Relaxed structures: R-3m KErS2(0001) on Pmn21 AgCd2GaS4(010)

4 cells of KErS2(0001) on 1 of AgCd2GaS4(010), with [1-100] along [001]; the film is strained by +2.2% and −4.1% in the plane and +0.9% along its normal. The learned potential PET-MAD placed the film on the substrate, for up to three pairs of terminations. DFT then relaxed up to 6 Å on each side of the interface, with the rest of the substrate held and the rest of the film rigid, and the same atoms of each slab alone.

The interface (8 Ag, 16 Cd, 12 Er, 8 Ga, 12 K and 56 S atoms), relaxed in r2SCAN+rVV10:
112
Lattice="6.6091 0 0 0 8.1352 0 0 0 64" pbc="T T F"
S 6.037 2.192 7.206
S 6.035 5.959 7.217
Cd 3.757 2.042 7.981
Cd 3.752 6.091 7.989
Ga 0.026 4.073 8.285
S 2.34 4.066 8.259
Ag 6.53 0.011 8.411
S 2.523 0.002 8.72
S 5.902 4.068 10.508
Ag 3.346 4.065 10.62
S 5.591 0 10.84
Ga 3.315 0 10.858
S 2.567 1.896 11.837
Cd 0.03 2.056 11.845
Cd 0.03 6.079 11.845
S 2.567 6.239 11.837
Cd 3.335 2.011 14.26
S 5.872 2.171 14.268
S 5.872 5.964 14.268
Cd 3.335 6.124 14.26
Ga 0.011 4.068 15.29
S 2.287 4.068 15.278
Ag 0.008 0 15.392
S 2.542 0 15.575
S 5.847 4.068 17.432
Ag 3.312 4.068 17.616
Ga 3.316 0 17.718
S 5.591 0 17.73
S 2.567 1.896 18.74
Cd 0.03 2.056 18.747
Cd 0.03 6.079 18.747
S 2.567 6.239 18.74
Cd 3.335 2.011 21.163
S 5.872 2.171 21.17
S 5.872 5.964 21.17
Cd 3.335 6.124 21.163
Ga 0.011 4.068 22.192
S 2.287 4.068 22.18
Ag 0.008 0 22.294
S 2.542 0 22.478
S 5.847 4.068 24.335
Ag 3.312 4.068 24.519
Ga 3.316 0 24.62
S 5.591 0 24.633
S 2.567 1.896 25.642
Cd 0.03 2.056 25.65
Cd 0.03 6.079 25.65
S 2.567 6.239 25.642
Cd 3.334 2.005 28.054
S 5.883 2.125 28.09
S 5.883 6.015 28.09
Cd 3.334 6.135 28.054
Ga 6.606 4.07 29.017
S 2.283 4.07 29.066
Ag 0.032 0.002 29.378
S 2.596 0.003 29.428
S 5.848 4.071 31.195
Ag 3.275 4.074 31.434
Ga 3.378 0.005 31.582
S 5.671 0.004 31.776
Cd 0.46 2.046 31.962
Cd 0.461 6.097 31.96
S 2.772 1.898 32.685
S 2.772 6.249 32.687
K 3.372 0.017 35.327
K 3.359 4.086 35.285
S 5.654 4.088 37.241
S 5.66 0.021 37.258
S 2.332 2.058 37.263
S 2.332 6.116 37.264
Er 1.264 0.02 38.73
Er 4.602 2.055 38.713
Er 1.263 4.088 38.728
Er 4.602 6.121 38.714
S 3.515 0.021 40.219
S 0.214 2.056 40.231
S 3.515 4.088 40.218
S 0.214 6.121 40.231
K 5.784 0.021 42.389
K 2.479 2.055 42.389
K 5.784 4.088 42.389
K 2.479 6.122 42.389
S 1.353 0.022 44.57
S 4.658 2.055 44.57
S 1.353 4.089 44.57
S 4.658 6.123 44.57
Er 3.58 0.021 46.055
Er 0.275 2.055 46.055
Er 3.58 4.089 46.055
Er 0.275 6.123 46.055
S 5.808 0.021 47.54
S 2.503 2.055 47.54
S 5.808 4.088 47.54
S 2.503 6.122 47.54
K 1.378 0.021 49.72
K 4.682 2.055 49.72
K 1.378 4.088 49.72
K 4.682 6.122 49.72
S 3.631 0.022 51.87
S 0.309 2.055 51.863
S 3.631 4.089 51.87
S 0.309 6.123 51.863
Er 5.874 0.016 53.393
Er 2.538 2.051 53.388
Er 5.874 4.083 53.393
Er 2.538 6.119 53.388
S 1.477 0.021 54.898
S 4.802 2.053 54.914
S 1.477 4.089 54.898
S 4.802 6.121 54.914
K 3.736 0.016 56.788
K 3.736 4.084 56.788

The strained slab of R-3m KErS2(0001) alone (12 Er, 12 K and 24 S atoms), relaxed in r2SCAN+rVV10:
48
Lattice="6.6091 0 0 0 8.1352 0 0 0 34.56" pbc="T T F"
K 3.394 0.027 6.627
K 3.393 4.093 6.627
S 5.671 0.027 8.468
S 2.338 2.06 8.467
S 5.671 4.094 8.468
S 2.338 6.128 8.467
Er 4.611 2.06 9.946
Er 4.611 6.128 9.946
Er 1.266 0.026 9.962
Er 1.266 4.094 9.962
S 3.519 0.027 11.434
S 0.224 2.061 11.445
S 3.519 4.095 11.434
S 0.224 6.128 11.445
K 5.784 0.028 13.615
K 2.48 2.061 13.615
K 5.784 4.095 13.615
K 2.48 6.129 13.615
S 1.353 0.028 15.796
S 4.658 2.062 15.796
S 1.353 4.096 15.796
S 4.658 6.13 15.796
Er 3.58 0.028 17.281
Er 0.275 2.062 17.281
Er 3.58 4.095 17.281
Er 0.275 6.129 17.281
S 5.808 0.028 18.766
S 2.503 2.061 18.766
S 5.808 4.095 18.766
S 2.503 6.129 18.766
K 1.378 0.028 20.947
K 4.683 2.061 20.947
K 1.378 4.095 20.947
K 4.683 6.129 20.947
S 3.631 0.028 23.096
S 0.309 2.062 23.089
S 3.631 4.096 23.096
S 0.309 6.129 23.089
Er 5.875 0.022 24.619
Er 2.538 2.058 24.614
Er 5.875 4.09 24.619
Er 2.538 6.126 24.614
S 1.478 0.028 26.125
S 4.802 2.06 26.14
S 1.478 4.096 26.125
S 4.802 6.128 26.14
K 3.736 0.023 28.014
K 3.736 4.091 28.014
